Relaxed structures: V6GeSi

In V6GeSi at 6 GPa, every Si atom was replaced by Ga, Sn or Pb. Each began in the structure of V6GeSi, and the atoms and the lattice relaxed at 6 GPa within its symmetry.

V6GeSi (Pm-3), at 6 GPa, relaxed in r2SCAN (VASP):
{"group": "Pm-3", "cell": {"a": 4.666}, "sites": [["Ge", "1a", 0, 0, 0], ["Si", "1b", 0.5, 0.5, 0.5], ["V", "6f", 0, 0.5, 0.2555]]}

V6GeSi (Pm-3), at 6 GPa, relaxed in PBEsol (GPAW):
{"group": "Pm-3", "cell": {"a": 4.647}, "sites": [["Ge", "1a", 0, 0, 0], ["Si", "1b", 0.5, 0.5, 0.5], ["V", "6f", 0, 0.5, 0.2563]]}

V6GeSi (Pm-3), at 6 GPa, relaxed in AM05 (VASP):
{"group": "Pm-3", "cell": {"a": 4.635}, "sites": [["Ge", "1a", 0, 0, 0], ["Si", "1b", 0.5, 0.5, 0.5], ["V", "6f", 0, 0.5, 0.257]]}

V6GeGa (Pm-3), at 6 GPa, spin-polarized, relaxed in r2SCAN (VASP):
{"group": "Pm-3", "cell": {"a": 4.704}, "sites": [["Ga", "1b", 0.5, 0.5, 0.5], ["Ge", "1a", 0, 0, 0], ["V", "6f", 0, 0.5, 0.2485]]}

V6GeGa (Pm-3), at 6 GPa, spin-polarized, relaxed in PBEsol (GPAW):
{"group": "Pm-3", "cell": {"a": 4.684}, "sites": [["Ga", "1b", 0.5, 0.5, 0.5], ["Ge", "1a", 0, 0, 0], ["V", "6f", 0, 0.5, 0.2469]]}

V6GeGa (Pm-3), at 6 GPa, spin-polarized, relaxed in AM05 (VASP) (doubtful):
{"group": "Pm-3", "cell": {"a": 4.67}, "sites": [["Ga", "1b", 0.5, 0.5, 0.5], ["Ge", "1a", 0, 0, 0], ["V", "6f", 0, 0.5, 0.2473]]}

V6GeSn (Pm-3), at 6 GPa, relaxed in r2SCAN (VASP):
{"group": "Pm-3", "cell": {"a": 4.794}, "sites": [["Ge", "1a", 0, 0, 0], ["Sn", "1b", 0.5, 0.5, 0.5], ["V", "6f", 0, 0.5, 0.2389]]}

V6GeSn (Pm-3), at 6 GPa, relaxed in PBEsol (GPAW):
{"group": "Pm-3", "cell": {"a": 4.767}, "sites": [["Ge", "1a", 0, 0, 0], ["Sn", "1b", 0.5, 0.5, 0.5], ["V", "6f", 0, 0.5, 0.2374]]}

V6GeSn (Pm-3), at 6 GPa, relaxed in AM05 (VASP):
{"group": "Pm-3", "cell": {"a": 4.76}, "sites": [["Ge", "1a", 0, 0, 0], ["Sn", "1b", 0.5, 0.5, 0.5], ["V", "6f", 0, 0.5, 0.2366]]}

V6GePb (Pm-3), at 6 GPa, relaxed in r2SCAN (VASP):
{"group": "Pm-3", "cell": {"a": 4.823}, "sites": [["Ge", "1a", 0, 0, 0], ["Pb", "1b", 0.5, 0.5, 0.5], ["V", "6f", 0, 0.5, 0.235]]}

V6GePb (Pm-3), at 6 GPa, relaxed in PBEsol (GPAW):
{"group": "Pm-3", "cell": {"a": 4.796}, "sites": [["Ge", "1a", 0, 0, 0], ["Pb", "1b", 0.5, 0.5, 0.5], ["V", "6f", 0, 0.5, 0.2343]]}

V6GePb (Pm-3), at 6 GPa, relaxed in AM05 (VASP):
{"group": "Pm-3", "cell": {"a": 4.785}, "sites": [["Ge", "1a", 0, 0, 0], ["Pb", "1b", 0.5, 0.5, 0.5], ["V", "6f", 0, 0.5, 0.2337]]}
